Relaxed structures from a DFT study of Ca on Al's site at the I1 stacking fault on (0001) in AlN (P63mc)

They can include metastable forms and reference structures, such as a clean host or a free molecule. Learned potentials proposed many of the starting structures, and made any amorphous part.

A guest at one site (Al131CaN132, charge -1), relaxed in r2SCAN:
264
Lattice="9.3213 -5.3817 0 0 10.7633 0 -1.5536 0.8969 27.4203" pbc="T T T"
N 4.66 -2.691 1.879
N 7.768 -2.691 1.883
N 0.001 0 1.878
N 3.107 0 1.876
N 6.214 0 1.879
N 1.554 2.69 1.878
N 4.661 2.69 1.879
N 7.768 2.691 1.883
N 0 5.381 1.883
N 3.107 5.382 1.883
N 6.215 5.381 1.883
N 1.555 8.072 1.879
Al 7.769 -4.485 2.469
Al 3.107 -1.793 2.466
Al 6.214 -1.794 2.467
Al 1.555 0.896 2.467
Al 4.66 0.896 2.466
Al 7.767 0.896 2.469
Al 0.001 3.587 2.469
Al 3.107 3.586 2.467
Al 6.214 3.587 2.469
Al 1.554 6.279 2.469
Al 4.661 6.279 2.469
Al 0.001 8.97 2.467
N 7.769 -4.485 4.365
N 3.107 -1.793 4.364
N 6.215 -1.794 4.365
N 1.554 0.897 4.364
N 4.66 0.896 4.364
N 7.768 0.896 4.365
N 0.001 3.587 4.365
N 3.107 3.587 4.364
N 6.214 3.587 4.366
N 1.554 6.279 4.366
N 4.661 6.279 4.365
N 0.001 8.97 4.364
Al 4.66 -2.69 4.956
Al 7.769 -2.691 4.957
Al 0.001 0 4.957
Al 3.107 0 4.957
Al 6.214 0 4.956
Al 1.554 2.69 4.957
Al 4.66 2.69 4.957
Al 7.769 2.691 4.956
Al 0 5.381 4.957
Al 3.107 5.381 4.956
Al 6.215 5.382 4.957
Al 1.554 8.073 4.957
N 4.66 -2.69 6.85
N 7.769 -2.692 6.851
N 0.001 0 6.851
N 3.107 0 6.851
N 6.214 0 6.85
N 1.554 2.69 6.851
N 4.66 2.69 6.851
N 7.769 2.691 6.85
N 0 5.381 6.85
N 3.107 5.38 6.85
N 6.215 5.382 6.85
N 1.554 8.074 6.851
Al 7.769 -4.485 7.449
Al 3.108 -1.793 7.449
Al 6.215 -1.794 7.445
Al 1.554 0.897 7.449
Al 4.66 0.896 7.449
Al 7.768 0.897 7.445
Al 0.001 3.587 7.449
Al 3.107 3.587 7.449
Al 6.214 3.587 7.445
Al 1.554 6.279 7.445
Al 4.661 6.278 7.445
Al 0 8.97 7.449
N 7.769 -4.486 9.342
N 3.108 -1.793 9.342
N 6.216 -1.795 9.335
N 1.554 0.897 9.339
N 4.66 0.895 9.342
N 7.768 0.897 9.335
N 0.002 3.587 9.342
N 3.106 3.587 9.342
N 6.213 3.587 9.334
N 1.554 6.28 9.334
N 4.661 6.278 9.335
N 0 8.971 9.342
Al 4.664 -2.692 9.936
Al 7.768 -2.691 9.939
Al 0.003 0.001 9.946
Al 3.104 0.001 9.946
Al 6.217 -0.003 9.936
Al 1.554 2.687 9.946
Al 4.661 2.691 9.939
Al 7.765 2.69 9.936
Al 0.001 5.384 9.936
Al 3.107 5.384 9.936
Al 6.213 5.379 9.936
Al 1.554 8.072 9.939
N 4.668 -2.693 11.823
N 7.769 -2.691 11.828
N 0.004 0.002 11.838
N 3.103 0.002 11.838
N 6.22 -0.006 11.823
N 1.554 2.686 11.838
N 4.661 2.69 11.828
N 7.761 2.689 11.823
N 0.002 5.389 11.823
N 3.105 5.389 11.823
N 6.209 5.376 11.823
N 1.554 8.073 11.828
Al 3.115 -1.799 12.425
Al 6.218 -1.796 12.437
Al 4.668 0.893 12.425
Al 7.768 0.897 12.432
Al 0 3.596 12.425
Al 3.108 3.596 12.425
Al 6.212 3.586 12.437
Al 1.554 6.282 12.437
Al 4.661 6.278 12.432
Al 7.761 6.274 12.425
Al -0.007 8.965 12.425
Al 1.554 0.897 12.47
N 6.217 -1.795 14.342
N 4.684 0.887 14.313
N 7.768 0.897 14.33
N -0.003 3.612 14.313
N 3.111 3.612 14.313
N 6.212 3.586 14.342
N 1.554 6.281 14.342
N 4.661 6.278 14.33
N 7.745 6.269 14.313
N -0.019 8.954 14.313
N 3.127 8.954 14.313
N 1.554 0.897 14.397
Al 4.658 -0.895 14.949
Al -0.049 1.822 14.938
Al 3.157 1.822 14.938
Al 1.554 4.481 14.948
Al 7.771 4.486 14.948
Al 1.554 9.809 14.938
Al 7.765 -0.891 14.956
Al 6.221 1.793 14.956
Al 4.664 4.49 14.956
Al -0.003 7.169 14.956
Al 3.111 7.169 14.956
Al 6.208 7.175 14.956
N -0.253 1.94 16.754
N 3.361 1.94 16.754
N 1.554 9.573 16.754
N 4.647 -0.889 16.853
N 7.728 -0.857 16.852
N 6.269 1.808 16.852
N 1.554 4.469 16.853
N 4.701 4.524 16.852
N 7.782 4.492 16.853
N -0.014 7.121 16.852
N 3.122 7.121 16.852
N 6.16 7.19 16.852
Al 7.718 -4.457 17.434
Al 6.202 -1.787 17.44
Ca 1.554 0.897 17.418
Al 4.712 0.925 17.434
Al -0.049 3.617 17.434
Al 3.157 3.617 17.434
Al 6.227 3.595 17.44
Al 1.554 6.264 17.44
Al 0 8.911 17.435
Al 3.108 8.911 17.434
Al 7.768 0.897 17.459
Al 4.661 6.278 17.459
N 7.764 -4.48 19.353
N 6.21 -1.792 19.351
N 4.665 0.902 19.353
N 7.768 0.897 19.363
N -0.006 3.589 19.353
N 3.114 3.589 19.353
N 6.219 3.59 19.351
N 1.554 6.274 19.351
N 4.661 6.278 19.363
N 0.003 8.963 19.353
N 3.105 8.963 19.353
N 1.554 0.897 19.662
Al 6.213 -3.585 19.941
Al 4.654 -0.893 19.934
Al 7.764 -0.897 19.941
Al 6.217 1.797 19.941
Al 1.554 4.476 19.934
Al 4.665 4.485 19.941
Al 7.775 4.489 19.934
Al 0.002 7.172 19.941
Al 3.106 7.172 19.941
Al -0.014 1.802 19.995
Al 3.122 1.802 19.995
Al 1.554 9.85 19.995
N 6.209 -3.586 21.847
N 4.659 -0.896 21.846
N 7.763 -0.893 21.847
N 6.221 1.796 21.847
N 1.554 4.482 21.846
N 4.666 4.488 21.847
N 7.771 4.486 21.846
N 0 7.169 21.847
N 3.108 7.169 21.847
N -0.036 1.815 21.895
N 3.144 1.815 21.895
N 1.554 9.824 21.895
Al 6.213 -1.793 22.428
Al 1.554 0.897 22.364
Al 4.674 0.896 22.444
Al 7.768 0.897 22.429
Al -0.006 3.599 22.444
Al 3.114 3.599 22.444
Al 6.217 3.589 22.428
Al 1.554 6.276 22.428
Al 4.661 6.278 22.429
Al 7.756 6.278 22.444
Al -0.006 8.959 22.444
Al 3.114 8.959 22.444
N 3.116 -1.799 24.344
N 6.216 -1.795 24.333
N 1.554 0.897 24.308
N 4.669 0.892 24.344
N 7.768 0.897 24.334
N 0 3.597 24.344
N 3.108 3.597 24.344
N 6.213 3.587 24.333
N 1.554 6.28 24.333
N 4.661 6.278 24.334
N 7.76 6.274 24.344
N -0.008 8.964 24.344
Al 6.212 -3.587 24.92
Al 1.554 -0.892 24.899
Al 4.665 -0.899 24.922
Al 7.767 -0.896 24.92
Al 0.005 1.791 24.899
Al 3.103 1.791 24.899
Al 6.217 1.794 24.92
Al 1.554 4.489 24.922
Al 4.663 4.486 24.92
Al 7.765 4.482 24.922
Al 0 7.173 24.92
Al 3.108 7.173 24.92
N 6.213 -3.587 26.82
N 1.554 -0.896 26.809
N 4.662 -0.898 26.822
N 7.766 -0.896 26.82
N 0.001 1.793 26.809
N 3.107 1.793 26.809
N 6.216 1.795 26.82
N 1.554 4.486 26.822
N 4.663 4.485 26.82
N 7.767 4.484 26.822
N 0.001 7.173 26.82
N 3.107 7.173 26.82
Al 3.106 -1.793 27.398
Al 6.214 -1.794 27.406
Al -1.551 0.898 27.398
Al 1.554 0.897 27.394
Al 4.659 0.898 27.398
Al 0 3.585 27.398
Al 3.108 3.585 27.398
Al 6.215 3.588 27.406
Al -1.553 6.278 27.405
Al 1.554 6.278 27.406
Al 4.661 6.278 27.405
Al 0.002 8.97 27.398

A guest at one site (Al131CaN132, charge -1), relaxed in r2SCAN:
264
Lattice="9.3213 -5.3817 0 0 10.7633 0 -1.5536 0.8969 27.4203" pbc="T T T"
Al 3.121 -0.008 0.047
Al 1.554 2.707 0.047
Al 9.307 5.374 0.047
N 4.666 -2.694 1.899
N 7.77 -2.692 1.898
N 3.144 -0.021 1.947
N 6.22 -0.002 1.899
N 1.554 2.733 1.947
N 4.658 2.69 1.898
N 7.763 2.687 1.899
N -0.001 5.388 1.899
N 3.108 5.388 1.899
N 6.208 5.379 1.899
N 1.554 8.076 1.898
N -0.036 10.742 1.947
Al 1.554 0.897 2.416
Al 6.216 -1.795 2.48
Al 4.673 0.898 2.496
Al 7.768 0.897 2.481
Al -0.006 3.599 2.496
Al 3.114 3.599 2.496
Al 6.212 3.587 2.48
Al 1.554 6.281 2.48
Al 4.661 6.279 2.481
Al 7.755 6.279 2.496
Al -0.006 8.959 2.496
Al 3.113 8.959 2.496
N 7.76 -4.48 4.396
N 6.213 -1.793 4.385
N 1.554 0.897 4.36
N 4.669 0.902 4.396
N 7.768 0.897 4.386
N -0.008 3.593 4.396
N 3.115 3.593 4.396
N 6.216 3.589 4.385
N 1.554 6.277 4.385
N 4.661 6.279 4.386
N 0 8.96 4.396
N 3.107 8.96 4.396
Al 4.662 -2.692 4.972
Al 7.764 -2.689 4.974
Al 0.005 0.003 4.951
Al 3.103 0.003 4.951
Al 6.216 0 4.972
Al 1.554 2.686 4.951
Al 4.664 2.693 4.974
Al 7.766 2.69 4.972
Al 0 5.384 4.972
Al 3.108 5.384 4.972
Al 6.212 5.381 4.972
Al 1.554 8.069 4.974
N 4.663 -2.691 6.872
N 7.766 -2.69 6.873
N 0.001 0.001 6.86
N 3.107 0.001 6.86
N 6.216 -0.001 6.872
N 1.554 2.69 6.86
N 4.662 2.692 6.873
N 7.766 2.69 6.872
N 0 5.384 6.872
N 3.107 5.384 6.872
N 6.213 5.381 6.872
N 1.554 8.071 6.873
Al 7.77 -4.486 7.45
Al 3.107 -1.792 7.45
Al 1.554 0.897 7.446
Al 4.659 0.896 7.45
Al 0.002 3.587 7.45
Al 3.105 3.587 7.45
Al 0 8.972 7.45
Al 6.215 -1.794 7.457
Al 7.768 0.897 7.457
Al 6.214 3.588 7.457
Al 1.554 6.279 7.457
Al 4.661 6.279 7.457
N 1.553 0.897 9.348
N 7.768 -4.485 9.35
N 3.107 -1.793 9.35
N 6.214 -1.794 9.355
N 4.66 0.897 9.35
N 7.768 0.897 9.355
N 0.001 3.588 9.35
N 3.106 3.588 9.35
N 6.214 3.588 9.355
N 1.554 6.279 9.355
N 4.661 6.279 9.355
N 0 8.971 9.35
Al 4.66 -2.69 9.941
Al 7.769 -2.691 9.939
Al 0.001 0.001 9.938
Al 3.106 0.001 9.938
Al 6.213 0.001 9.941
Al 1.554 2.69 9.938
Al 4.66 2.691 9.939
Al 7.769 2.692 9.941
Al 0 5.381 9.941
Al 3.107 5.381 9.941
Al 6.215 5.382 9.941
Al 1.553 8.074 9.939
N 4.66 -2.69 11.837
N 7.768 -2.691 11.836
N 0 0 11.836
N 3.106 0.001 11.835
N 6.214 0 11.837
N 1.554 2.691 11.836
N 4.66 2.691 11.836
N 7.769 2.691 11.837
N 0 5.381 11.837
N 3.108 5.381 11.837
N 6.215 5.382 11.837
N 1.553 8.073 11.836
Al 7.769 -4.484 12.429
Al 3.106 -1.793 12.428
Al 6.215 -1.794 12.429
Al 1.553 0.897 12.429
Al 4.66 0.898 12.428
Al 7.768 0.897 12.428
Al 0 3.587 12.429
Al 3.107 3.587 12.429
Al 6.215 3.588 12.428
Al 1.554 6.278 12.428
Al 4.661 6.279 12.428
Al 0 8.97 12.429
N 7.769 -4.484 14.336
N 3.106 -1.793 14.334
N 6.215 -1.794 14.336
N 1.553 0.898 14.335
N 4.66 0.898 14.334
N 7.768 0.896 14.334
N 0 3.587 14.336
N 3.106 3.587 14.336
N 6.215 3.588 14.334
N 1.554 6.278 14.334
N 4.662 6.279 14.334
N 0 8.971 14.336
Al 6.215 -3.588 14.945
Al 1.554 -0.895 14.945
Al 4.661 -0.897 14.94
Al 7.769 -0.897 14.945
Al 0 1.794 14.946
Al 3.106 1.793 14.945
Al 6.214 1.794 14.941
Al 1.552 4.485 14.945
Al 4.661 4.485 14.94
Al 7.768 4.486 14.945
Al 0 7.176 14.94
Al 3.107 7.176 14.941
N 6.216 -3.589 16.837
N 1.554 -0.895 16.837
N 4.661 -0.897 16.829
N 7.77 -0.897 16.837
N 0 1.794 16.838
N 3.106 1.793 16.837
N 6.214 1.794 16.831
N 1.552 4.484 16.837
N 4.661 4.485 16.829
N 7.767 4.487 16.837
N 0 7.176 16.829
N 3.107 7.176 16.831
Al 7.77 -4.483 17.443
Al 3.109 -1.794 17.431
Al 6.213 -1.793 17.43
Al 1.551 0.899 17.444
Al 4.662 0.895 17.431
Al 7.769 0.899 17.431
Al 0 3.585 17.443
Al 3.109 3.589 17.43
Al 6.212 3.588 17.431
Al 1.553 6.281 17.431
Al 4.659 6.277 17.431
Al 0 8.968 17.43
N 7.771 -4.483 19.338
N 3.112 -1.795 19.319
N 6.21 -1.791 19.315
N 1.551 0.899 19.338
N 4.664 0.894 19.319
N 7.769 0.902 19.319
N 0 3.584 19.337
N 3.112 3.591 19.315
N 6.21 3.587 19.319
N 1.553 6.283 19.319
N 4.657 6.276 19.319
N 0 8.964 19.315
Al 6.206 -3.583 19.919
Al 4.66 -0.896 19.931
Al 7.76 -0.892 19.919
Al 3.116 1.799 19.919
Al 6.214 1.794 19.927
Al 1.562 4.49 19.919
Al 4.662 4.485 19.931
Al 7.768 4.475 19.919
Al 0 7.175 19.931
Al 3.107 7.176 19.927
Al 1.554 9.857 19.919
Al 0 1.794 19.968
N 4.658 -0.895 21.825
N 7.746 -0.882 21.796
N 3.131 1.806 21.796
N 6.214 1.794 21.814
N 1.576 4.5 21.796
N 4.664 4.487 21.825
N 7.766 4.458 21.796
N 0 7.172 21.825
N 3.107 7.176 21.814
N 6.19 7.187 21.796
N 1.556 9.84 21.796
N 0 1.794 21.882
Al 6.216 -1.795 22.422
Al 1.603 0.868 22.409
Al 4.667 0.898 22.429
Al 7.764 0.903 22.429
Al 0 3.646 22.409
Al 3.105 3.587 22.422
Al 6.211 3.582 22.429
Al 1.557 6.284 22.429
Al 4.654 6.279 22.429
Al 7.718 6.25 22.409
Al 0 8.972 22.422
Al 3.11 8.964 22.429
N 1.807 0.751 24.226
N 0 3.881 24.226
N 7.514 6.132 24.226
N 6.228 -1.801 24.326
N 4.715 0.883 24.325
N 7.753 0.951 24.325
N 6.175 3.548 24.325
N 3.094 3.58 24.326
N 1.568 6.333 24.325
N 4.606 6.264 24.325
N 3.147 8.93 24.325
N 0 8.985 24.326
Al 1.603 -0.926 24.907
Al 4.673 -0.904 24.913
Al 7.767 -0.839 24.907
Ca 0 1.794 24.889
Al 3.157 1.766 24.907
Al 6.214 1.794 24.932
Al 1.554 4.542 24.907
Al 4.649 4.478 24.913
Al 7.718 4.456 24.907
Al 6.164 7.148 24.907
Al 0 7.19 24.913
Al 3.107 7.176 24.932
N 1.56 -0.898 26.825
N 4.665 -0.899 26.824
N 7.77 -0.89 26.825
N 3.111 1.789 26.825
N 6.214 1.794 26.836
N 1.551 4.491 26.825
N 4.657 4.483 26.824
N 7.761 4.484 26.825
N 0 7.181 26.824
N 3.107 7.176 26.836
N 6.21 7.171 26.825
N 0 1.794 27.134
Al 3.111 -1.794 27.414
Al 6.221 -1.798 27.406
Al 4.663 0.894 27.414
Al 3.1 3.584 27.406
Al 6.211 3.588 27.414
Al -1.552 6.282 27.414
Al 1.552 6.282 27.414
Al 4.659 6.276 27.414
Al 0 8.978 27.406

A guest at one site (Al131CaN132, charge -1), relaxed in r2SCAN:
264
Lattice="9.3213 -5.3817 0 0 10.7633 0 -1.5536 0.8969 27.4203" pbc="T T T"
Al 6.215 0 0.002
Al 3.108 5.382 0.002
N 4.657 -2.688 1.894
N 7.762 -2.689 1.896
N 3.112 0.005 1.896
N 6.215 0 1.906
N 1.561 2.692 1.896
N 4.665 2.693 1.894
N 7.77 2.685 1.896
N 0.001 5.377 1.894
N 3.108 5.382 1.906
N 6.21 5.387 1.896
N 1.552 8.066 1.896
N 0.001 0 2.204
Al 7.754 -4.476 2.538
Al 3.1 -1.79 2.476
Al 6.211 -1.794 2.484
Al 1.568 0.905 2.538
Al 4.663 0.9 2.484
Al 7.77 0.894 2.484
Al 0.001 3.58 2.476
Al 3.111 3.588 2.484
Al 6.222 3.592 2.476
Al 1.552 6.275 2.484
Al 4.659 6.282 2.484
Al 0.001 8.953 2.538
N 7.732 -4.464 4.438
N 3.105 -1.792 4.389
N 6.21 -1.79 4.39
N 1.591 0.918 4.438
N 4.667 0.9 4.39
N 7.768 0.891 4.39
N 0.001 3.585 4.389
N 3.113 3.592 4.39
N 6.217 3.589 4.389
N 1.555 6.272 4.39
N 4.655 6.281 4.39
N 0.001 8.927 4.438
Al 0.001 0 4.907
Al 4.659 -2.69 4.971
Al 7.762 -2.68 4.987
Al 3.12 0 4.987
Al 6.215 0 4.971
Al 1.56 2.702 4.987
Al 4.663 2.692 4.971
Al 7.762 2.68 4.987
Al 0.001 5.379 4.971
Al 3.108 5.382 4.971
Al 6.202 5.381 4.987
Al 1.561 8.062 4.987
N 4.663 -2.692 6.876
N 7.768 -2.681 6.886
N 0.001 0 6.851
N 3.116 -0.004 6.886
N 6.215 0 6.876
N 1.554 2.7 6.886
N 4.66 2.69 6.876
N 7.76 2.686 6.886
N 0.001 5.384 6.876
N 3.108 5.382 6.876
N 6.207 5.377 6.886
N 1.562 8.068 6.886
Al 7.773 -4.487 7.441
Al 1.55 0.894 7.441
Al 0.001 8.975 7.441
Al 3.111 -1.796 7.465
Al 6.213 -1.792 7.462
Al 4.663 0.898 7.462
Al 7.768 0.895 7.462
Al 0.001 3.592 7.465
Al 3.109 3.589 7.462
Al 6.211 3.586 7.465
Al 1.555 6.277 7.462
Al 4.659 6.279 7.462
N 7.769 -4.485 9.351
N 3.109 -1.795 9.364
N 6.213 -1.793 9.362
N 1.554 0.897 9.351
N 4.663 0.898 9.362
N 7.769 0.895 9.362
N 0.001 3.589 9.364
N 3.11 3.589 9.362
N 6.213 3.587 9.364
N 1.554 6.277 9.362
N 4.66 6.28 9.362
N 0.001 8.97 9.351
Al 4.661 -2.691 9.948
Al 7.768 -2.693 9.94
Al 0.001 0 9.936
Al 3.106 0.001 9.94
Al 6.215 0 9.947
Al 1.554 2.689 9.94
Al 4.662 2.691 9.948
Al 7.77 2.692 9.94
Al 0.001 5.381 9.948
Al 3.108 5.382 9.947
Al 6.217 5.383 9.94
Al 1.552 8.073 9.94
N 4.661 -2.691 11.845
N 7.768 -2.692 11.841
N 0.001 0 11.838
N 3.107 0.001 11.841
N 6.215 0 11.845
N 1.554 2.69 11.841
N 4.661 2.691 11.845
N 7.769 2.691 11.841
N 0.001 5.382 11.845
N 3.108 5.382 11.845
N 6.215 5.382 11.841
N 1.553 8.073 11.841
Al 7.769 -4.485 12.429
Al 3.107 -1.793 12.43
Al 6.216 -1.794 12.432
Al 1.553 0.897 12.429
Al 4.66 0.897 12.431
Al 7.768 0.898 12.432
Al 0 3.587 12.43
Al 3.107 3.587 12.432
Al 6.216 3.588 12.43
Al 1.554 6.28 12.431
Al 4.662 6.278 12.432
Al 0 8.97 12.429
N 7.769 -4.485 14.339
N 3.107 -1.794 14.34
N 6.215 -1.794 14.34
N 1.553 0.897 14.339
N 4.661 0.897 14.34
N 7.768 0.897 14.341
N 0 3.587 14.339
N 3.107 3.588 14.341
N 6.215 3.588 14.339
N 1.554 6.279 14.34
N 4.662 6.278 14.34
N 0 8.97 14.339
Al 6.216 -3.588 14.945
Al 1.553 -0.897 14.944
Al 4.662 -0.897 14.944
Al 7.769 -0.897 14.945
Al 0 1.794 14.944
Al 3.107 1.793 14.944
Al 6.214 1.795 14.944
Al 1.553 4.485 14.944
Al 4.662 4.485 14.945
Al 7.768 4.485 14.944
Al 0.001 7.177 14.944
Al 3.108 7.175 14.944
N 6.216 -3.588 16.838
N 1.553 -0.896 16.838
N 4.662 -0.897 16.837
N 7.768 -0.898 16.838
N 0 1.794 16.838
N 3.107 1.793 16.837
N 6.214 1.795 16.837
N 1.553 4.484 16.837
N 4.662 4.485 16.838
N 7.768 4.486 16.838
N 0.001 7.177 16.837
N 3.109 7.175 16.837
Al 7.768 -4.485 17.436
Al 3.108 -1.794 17.43
Al 6.215 -1.795 17.435
Al 1.553 0.898 17.435
Al 4.661 0.897 17.431
Al 7.768 0.897 17.43
Al 0.001 3.586 17.435
Al 3.107 3.588 17.43
Al 6.216 3.588 17.435
Al 1.554 6.279 17.431
Al 4.662 6.279 17.435
Al -0.001 8.97 17.435
N 7.768 -4.485 19.328
N 3.108 -1.794 19.319
N 6.214 -1.796 19.327
N 1.552 0.898 19.327
N 4.661 0.897 19.321
N 7.768 0.897 19.319
N 0.001 3.586 19.327
N 3.107 3.588 19.319
N 6.217 3.589 19.327
N 1.554 6.279 19.321
N 4.663 6.28 19.327
N -0.002 8.97 19.327
Al 6.217 -3.589 19.934
Al 1.556 -0.898 19.921
Al 4.659 -0.897 19.922
Al 7.768 -0.895 19.921
Al -0.002 1.792 19.935
Al 3.109 1.796 19.922
Al 6.216 1.792 19.922
Al 1.556 4.485 19.922
Al 4.659 4.484 19.921
Al 7.768 4.488 19.935
Al 0 7.174 19.922
Al 3.106 7.177 19.922
N 6.218 -3.589 21.828
N 1.559 -0.9 21.806
N 4.657 -0.895 21.809
N 7.768 -0.891 21.806
N -0.003 1.792 21.828
N 3.111 1.797 21.809
N 6.216 1.789 21.809
N 1.558 4.486 21.809
N 4.656 4.482 21.806
N 7.768 4.488 21.828
N 0 7.171 21.809
N 3.104 7.179 21.809
Al 3.108 -1.794 22.422
Al 6.214 -1.784 22.41
Al 1.563 0.892 22.41
Al 4.661 0.897 22.418
Al 7.768 0.898 22.422
Al 0.001 3.598 22.41
Al 3.107 3.587 22.422
Al 6.206 3.583 22.41
Al 1.554 6.279 22.418
Al 4.653 6.274 22.41
Al 0.009 8.964 22.41
Al 7.768 -4.485 22.459
N 3.11 -1.795 24.315
N 6.213 -1.767 24.287
N 1.578 0.886 24.287
N 4.661 0.897 24.305
N 7.768 0.9 24.315
N 0.003 3.614 24.287
N 3.105 3.586 24.315
N 6.193 3.573 24.287
N 1.554 6.279 24.305
N 4.637 6.267 24.287
N 0.022 8.954 24.287
N 7.768 -4.485 24.373
Al 6.165 -3.559 24.899
Al 1.552 -0.896 24.913
Al 4.658 -0.891 24.92
Al 7.768 -0.899 24.913
Al 0.05 1.823 24.899
Al 3.114 1.794 24.92
Al 6.211 1.788 24.92
Al 7.768 4.427 24.899
Al 1.557 4.491 24.92
Al 4.663 4.486 24.913
Al 0.004 7.17 24.92
Al 3.101 7.175 24.92
N 5.961 -3.441 26.716
N 0.254 1.941 26.716
N 7.768 4.192 26.716
N 1.541 -0.889 26.817
N 4.621 -0.857 26.816
N 7.768 -0.912 26.817
N 6.2 1.74 26.816
N 3.162 1.809 26.816
N 1.594 4.525 26.816
N 4.675 4.493 26.817
N 0.015 7.121 26.816
N 3.053 7.19 26.816
Ca 7.768 -4.485 27.38
Al 3.095 -1.787 27.404
Al 6.165 -1.765 27.398
Al 1.604 0.925 27.398
Al 6.214 3.53 27.398
Al 0.05 3.617 27.398
Al 3.12 3.595 27.404
Al -1.553 6.265 27.404
Al 4.611 6.307 27.398
Al 0.001 8.912 27.398
